Relaxed structures from a DFT study of these cases:
- MgO (Fm-3m)
- rock-salt MgO; stress-free
- wurtzite MgO; stress-free

They can include metastable forms, forms that only their symmetry keeps from distorting, and reference structures, such as a clean host or a free molecule. Many lattices were held, and may come from another functional. Learned potentials proposed many of the starting structures, and made any amorphous part.

A crystal, started in the wurtzite structure (MgO), relaxed in PBEsol with the lattice free:
{"group": "P6_3/mmc", "cell": {"a": 3.492, "c": 4.19}, "sites": [["Mg", "2c", "1/3", "2/3", 0.25], ["O", "2d", "1/3", "2/3", 0.75]]}

A crystal, started in the wurtzite structure (MgO), loosely relaxed in r2SCAN+rVV10 with the lattice free:
{"group": "P6_3/mmc", "cell": {"a": 3.472, "c": 4.169}, "sites": [["Mg", "2d", "1/3", "2/3", 0.75], ["O", "2c", "1/3", "2/3", 0.25]]}

A crystal, started in the wurtzite structure (MgO), loosely relaxed in LDA with the lattice free:
{"group": "P6_3/mmc", "cell": {"a": 3.456, "c": 4.138}, "sites": [["Mg", "2c", "1/3", "2/3", 0.25], ["O", "2d", "1/3", "2/3", 0.75]]}
